Relaxed structures: Fm-3m CdO(100) on R-3m RbLaO2(10-14)

5 cells of CdO(100) on 2 of RbLaO2(10-14), with [031] along [1-210]; the film is strained by +4.6% and +0.1% in the plane and −1.9% along its normal. The learned potential PET-MAD placed the film on the substrate, for up to three pairs of terminations. DFT then relaxed up to 6 Å on each side of the interface, with the rest of the substrate held and the rest of the film rigid, and the same atoms of each slab alone.

The interface (50 Cd, 14 La, 78 O and 14 Rb atoms), relaxed in r2SCAN+rVV10:
156
Lattice="7.4447 0 0 0 7.7844 0 0 0 53.76" pbc="T T F"
Rb 0.004 4.903 6.949
Rb 3.726 4.903 6.949
O 1.86 7.276 7.151
O 5.582 7.276 7.151
La 3.721 0.943 7.266
La 7.443 0.943 7.266
O 1.861 2.611 7.449
O 5.583 2.611 7.449
O 0.003 1.218 9.591
O 3.725 1.218 9.591
La 1.858 2.841 9.817
La 5.581 2.841 9.817
Rb 1.865 6.656 9.885
Rb 5.587 6.656 9.885
O 0 4.396 10.096
O 3.722 4.396 10.096
O 1.861 2.97 12.308
O 5.583 2.97 12.308
Rb 0 0.664 12.546
Rb 3.722 0.664 12.546
La 0 4.557 12.546
La 3.722 4.557 12.546
O 1.861 6.144 12.784
O 5.583 6.144 12.784
O 0 4.75 14.996
O 3.722 4.75 14.996
Rb 1.861 2.445 15.234
Rb 5.583 2.445 15.234
La 1.861 6.337 15.234
La 5.583 6.337 15.234
O 0 0.139 15.472
O 3.722 0.139 15.472
O 1.861 6.53 17.683
O 5.583 6.53 17.683
La 0 0.332 17.921
La 3.722 0.332 17.921
Rb 0 4.224 17.921
Rb 3.722 4.224 17.921
O 1.861 1.919 18.159
O 5.583 1.919 18.159
O 0.005 0.511 20.378
O 3.728 0.503 20.377
La 1.878 2.088 20.625
La 5.585 2.099 20.619
Rb 1.837 5.996 20.647
Rb 5.6 5.967 20.592
O 0.045 3.656 20.908
O 3.705 3.736 20.875
O 5.552 2.295 22.98
O 1.978 2.289 23.066
Rb 3.631 0.097 23.318
La 0.017 3.726 23.326
La 3.76 3.97 23.278
Rb 7.306 7.571 23.297
O 5.639 5.28 23.366
O 1.733 5.415 23.637
Cd 1.434 5.642 25.835
O 0.397 3.081 25.938
O 3.622 4.497 25.986
O 2.215 0.059 26.062
Cd 2.749 2.287 26.06
Cd 5.745 3.892 26.122
O 6.62 6.506 26.129
Cd 7.229 0.907 26.211
O 4.978 1.541 26.153
Cd 4.422 7.026 26.195
O 1.365 5.468 28.239
Cd 0.596 3.205 28.338
Cd 3.547 4.682 28.338
Cd 2.082 0.019 28.358
O 7.32 0.872 28.43
Cd 5.025 1.603 28.399
O 2.777 2.389 28.362
O 5.812 3.954 28.381
Cd 6.602 6.257 28.373
O 4.305 6.979 28.416
O 2.083 0.037 30.656
Cd 7.294 0.816 30.656
O 5.061 1.594 30.656
Cd 2.828 2.373 30.656
O 0.594 3.151 30.656
Cd 5.805 3.93 30.656
O 3.572 4.708 30.656
Cd 1.339 5.487 30.656
O 6.55 6.265 30.656
Cd 4.317 7.043 30.656
Cd 2.083 0.037 32.965
O 7.294 0.816 32.965
Cd 5.061 1.594 32.965
O 2.828 2.373 32.965
Cd 0.594 3.151 32.965
O 5.805 3.93 32.965
Cd 3.572 4.708 32.965
O 1.339 5.487 32.965
Cd 6.55 6.265 32.965
O 4.317 7.043 32.965
O 2.083 0.037 35.273
Cd 7.294 0.816 35.273
O 5.061 1.594 35.273
Cd 2.828 2.373 35.273
O 0.594 3.151 35.273
Cd 5.805 3.93 35.273
O 3.572 4.708 35.273
Cd 1.339 5.487 35.273
O 6.55 6.265 35.273
Cd 4.317 7.043 35.273
Cd 2.083 0.037 37.581
O 7.294 0.816 37.581
Cd 5.061 1.594 37.581
O 2.828 2.373 37.581
Cd 0.594 3.151 37.581
O 5.805 3.93 37.581
Cd 3.572 4.708 37.581
O 1.339 5.487 37.581
Cd 6.55 6.265 37.581
O 4.317 7.043 37.581
O 2.083 0.037 39.889
Cd 7.294 0.816 39.889
O 5.061 1.594 39.889
Cd 2.828 2.373 39.889
O 0.594 3.151 39.889
Cd 5.805 3.93 39.889
O 3.572 4.708 39.889
Cd 1.339 5.487 39.889
O 6.55 6.265 39.889
Cd 4.317 7.043 39.889
Cd 2.083 0.037 42.197
O 7.294 0.816 42.197
Cd 5.061 1.594 42.197
O 2.828 2.373 42.197
Cd 0.594 3.151 42.197
O 5.805 3.93 42.197
Cd 3.572 4.708 42.197
O 1.339 5.487 42.197
Cd 6.55 6.265 42.197
O 4.317 7.043 42.197
O 2.083 0.037 44.48
Cd 7.294 0.814 44.489
O 5.06 1.594 44.48
Cd 2.827 2.371 44.489
O 0.594 3.151 44.48
Cd 5.805 3.928 44.489
O 3.571 4.708 44.48
Cd 1.338 5.485 44.489
O 6.549 6.265 44.48
Cd 4.316 7.042 44.489
Cd 2.084 0.037 46.765
O 7.292 0.816 46.782
Cd 5.062 1.594 46.765
O 2.825 2.373 46.782
Cd 0.595 3.151 46.765
O 5.803 3.93 46.782
Cd 3.573 4.708 46.765
O 1.337 5.487 46.782
Cd 6.551 6.265 46.765
O 4.314 7.043 46.782

The strained slab of Fm-3m CdO(100) alone (50 Cd and 50 O atoms), relaxed in r2SCAN+rVV10:
100
Lattice="7.4447 0 0 0 7.7844 0 0 0 34.56" pbc="T T F"
O 2.106 0.026 6.924
Cd 7.319 0.801 6.94
O 5.084 1.583 6.924
Cd 2.852 2.358 6.94
O 0.617 3.139 6.924
Cd 5.83 3.914 6.94
O 3.595 4.696 6.924
Cd 1.363 5.471 6.94
O 6.572 6.253 6.924
Cd 4.341 7.028 6.94
Cd 2.106 0.022 9.217
O 7.317 0.804 9.226
Cd 5.084 1.579 9.217
O 2.85 2.361 9.226
Cd 0.617 3.136 9.217
O 5.828 3.918 9.226
Cd 3.595 4.692 9.217
O 1.362 5.475 9.226
Cd 6.573 6.249 9.217
O 4.34 7.032 9.226
O 2.107 0.025 11.509
Cd 7.318 0.804 11.509
O 5.085 1.582 11.509
Cd 2.851 2.361 11.509
O 0.618 3.139 11.509
Cd 5.829 3.917 11.509
O 3.596 4.696 11.509
Cd 1.363 5.474 11.509
O 6.574 6.253 11.509
Cd 4.34 7.031 11.509
Cd 2.107 0.025 13.818
O 7.318 0.804 13.818
Cd 5.085 1.582 13.818
O 2.851 2.361 13.818
Cd 0.618 3.139 13.818
O 5.829 3.917 13.818
Cd 3.596 4.696 13.818
O 1.363 5.474 13.818
Cd 6.574 6.253 13.818
O 4.34 7.031 13.818
O 2.107 0.025 16.126
Cd 7.318 0.804 16.126
O 5.085 1.582 16.126
Cd 2.851 2.361 16.126
O 0.618 3.139 16.126
Cd 5.829 3.917 16.126
O 3.596 4.696 16.126
Cd 1.363 5.474 16.126
O 6.574 6.253 16.126
Cd 4.34 7.031 16.126
Cd 2.107 0.025 18.434
O 7.318 0.804 18.434
Cd 5.085 1.582 18.434
O 2.851 2.361 18.434
Cd 0.618 3.139 18.434
O 5.829 3.917 18.434
Cd 3.596 4.696 18.434
O 1.363 5.474 18.434
Cd 6.574 6.253 18.434
O 4.34 7.031 18.434
O 2.107 0.025 20.742
Cd 7.318 0.804 20.742
O 5.085 1.582 20.742
Cd 2.851 2.361 20.742
O 0.618 3.139 20.742
Cd 5.829 3.917 20.742
O 3.596 4.696 20.742
Cd 1.363 5.474 20.742
O 6.574 6.253 20.742
Cd 4.34 7.031 20.742
Cd 2.107 0.025 23.05
O 7.318 0.804 23.05
Cd 5.085 1.582 23.05
O 2.851 2.361 23.05
Cd 0.618 3.139 23.05
O 5.829 3.917 23.05
Cd 3.596 4.696 23.05
O 1.363 5.474 23.05
Cd 6.574 6.253 23.05
O 4.34 7.031 23.05
O 2.106 0.025 25.334
Cd 7.318 0.802 25.342
O 5.084 1.582 25.334
Cd 2.851 2.359 25.342
O 0.617 3.138 25.334
Cd 5.829 3.916 25.342
O 3.595 4.695 25.334
Cd 1.362 5.473 25.342
O 6.573 6.252 25.334
Cd 4.34 7.029 25.342
Cd 2.108 0.025 27.618
O 7.316 0.804 27.635
Cd 5.086 1.582 27.618
O 2.849 2.361 27.635
Cd 0.619 3.139 27.618
O 5.827 3.917 27.635
Cd 3.597 4.696 27.618
O 1.36 5.474 27.635
Cd 6.575 6.252 27.618
O 4.338 7.031 27.635
